Relaxed structures: P21/m ZrSe3(001) on I-42d CuGaS2(110)

2 cells of ZrSe3(001) on 1 of CuGaS2(110), with [1-10] along [1-11]; the film is strained by −0.2% and −3.4% in the plane and +1.6% along its normal. The learned potential PET-MAD placed the film on the substrate, for up to three pairs of terminations. DFT then relaxed up to 6 Å on each side of the interface, with the rest of the substrate held and the rest of the film rigid, and the same atoms of each slab alone.

The interface (12 Cu, 12 Ga, 24 S, 36 Se and 12 Zr atoms), relaxed in r2SCAN+rVV10:
96
Lattice="6.4373 0 0 -2.0646 6.0972 0 0 0 64" pbc="T T F"
S 3.248 2.337 7.451
S -1.048 5.406 7.775
Ga 2.928 0.373 8.296
Cu 5.068 3.237 8.304
Cu 2.353 2.87 9.472
Ga 4.312 6.092 9.648
S 0.088 2.283 9.683
S 2.195 5.25 9.65
S 3.263 2.287 11.517
Ga -1.013 3.061 11.527
S -1.018 5.346 11.534
Cu 1.143 6.093 11.512
Cu 0 0 13.403
S 0.029 2.285 13.405
Ga 2.186 3.049 13.403
S 2.218 5.337 13.401
Ga 3.219 0 15.279
S 3.25 2.288 15.28
Cu -1.032 3.049 15.279
S -1.003 5.334 15.277
Ga 0 0 17.155
S 0.031 2.288 17.153
Cu 2.186 3.049 17.155
S 2.216 5.334 17.156
Cu 3.219 0 19.03
S 3.248 2.285 19.029
Ga -1.032 3.049 19.03
S -1.001 5.337 19.032
Cu 0 0 20.906
S 0.029 2.285 20.908
Ga 2.186 3.049 20.906
S 2.218 5.337 20.904
Ga 3.219 0 22.782
S 3.25 2.288 22.784
Cu -1.032 3.049 22.782
S -1.003 5.334 22.78
S 0.023 2.287 24.644
S 2.219 5.327 24.649
Ga 0.002 0.003 24.658
Cu 2.185 3.035 24.669
S 3.241 2.26 26.545
Ga 5.392 3.04 26.532
S -0.971 5.33 26.514
Cu 1.198 6.057 26.558
Cu 6.259 0.095 28.137
Ga 2.037 3.286 28.182
S -0.005 2.331 28.403
S 2.142 5.442 28.493
Se 2.639 2.7 30.859
Se -1.595 5.749 30.866
Se 4.568 1.331 31.226
Se 0.326 4.377 31.24
Zr 2.423 0.544 32.676
Zr 4.619 3.615 32.669
Se 0.306 2.076 33.706
Se 2.494 5.126 33.708
Se 3.515 2.083 34.673
Se -0.733 5.127 34.681
Zr 5.647 0.554 35.703
Zr 1.396 3.603 35.703
Se 1.197 1.314 37.344
Se 3.383 4.362 37.344
Se -0.581 2.832 37.372
Se 1.606 5.881 37.372
Se 3.439 2.025 40.631
Se -0.813 5.073 40.631
Se 5.906 0.489 40.662
Se 1.655 3.537 40.662
Zr 1.462 1.256 42.301
Zr 3.648 4.304 42.301
Se -0.666 2.775 43.318
Se 1.52 5.824 43.318
Se 2.557 2.775 44.302
Se -1.694 5.824 44.302
Zr 4.679 1.248 45.319
Zr 0.428 4.297 45.319
Se 2.702 0.478 46.988
Se 0.229 2.008 46.96
Se 4.888 3.527 46.988
Se 2.415 5.056 46.96
Se 2.47 2.719 50.247
Se -1.781 5.768 50.247
Se 4.938 1.183 50.278
Se 0.687 4.231 50.278
Zr 0.494 1.95 51.917
Zr 2.68 4.998 51.917
Se 2.618 0.422 52.946
Se 4.805 3.471 52.946
Se 5.838 0.424 53.905
Se 1.587 3.473 53.905
Zr 3.711 1.949 54.947
Zr -0.54 4.998 54.947
Se 1.659 1.106 56.577
Se -0.683 2.789 56.581
Se 3.845 4.154 56.577
Se 1.503 5.838 56.581

The strained slab of P21/m ZrSe3(001) alone (36 Se and 12 Zr atoms), relaxed in r2SCAN+rVV10:
48
Lattice="6.4373 0 0 -2.0646 6.0972 0 0 0 40.32" pbc="T T F"
Se 4.455 1.395 7.4
Se 2.55 2.767 7.405
Se 0.203 4.444 7.4
Se -1.701 5.815 7.404
Zr 2.41 0.555 9.035
Zr 4.597 3.604 9.036
Se 0.284 2.079 10.061
Se 2.47 5.128 10.061
Se 3.504 2.079 11.033
Se -0.747 5.128 11.033
Zr 5.629 0.555 12.053
Zr 1.378 3.603 12.053
Se 1.179 1.314 13.694
Se -0.599 2.833 13.722
Se 3.365 4.363 13.694
Se 1.587 5.881 13.722
Se 5.887 0.489 17.012
Se 3.42 2.025 16.981
Se 1.636 3.538 17.012
Se -0.831 5.074 16.981
Zr 1.443 1.256 18.651
Zr 3.63 4.305 18.651
Se -0.685 2.776 19.668
Se 1.502 5.824 19.668
Se 2.538 2.775 20.652
Se -1.712 5.824 20.652
Zr 4.66 1.249 21.669
Zr 0.409 4.298 21.669
Se 2.684 0.478 23.338
Se 0.21 2.008 23.31
Se 4.87 3.527 23.338
Se 2.397 5.057 23.31
Se 4.919 1.183 26.628
Se 2.452 2.719 26.597
Se 0.668 4.232 26.628
Se -1.799 5.768 26.597
Zr 0.475 1.95 28.267
Zr 2.662 4.999 28.267
Se 2.6 0.422 29.295
Se 4.786 3.471 29.295
Se 5.819 0.424 30.255
Se 1.568 3.473 30.255
Zr 3.692 1.949 31.297
Zr -0.559 4.998 31.297
Se 1.64 1.106 32.927
Se -0.702 2.79 32.931
Se 3.827 4.155 32.927
Se 1.484 5.838 32.931
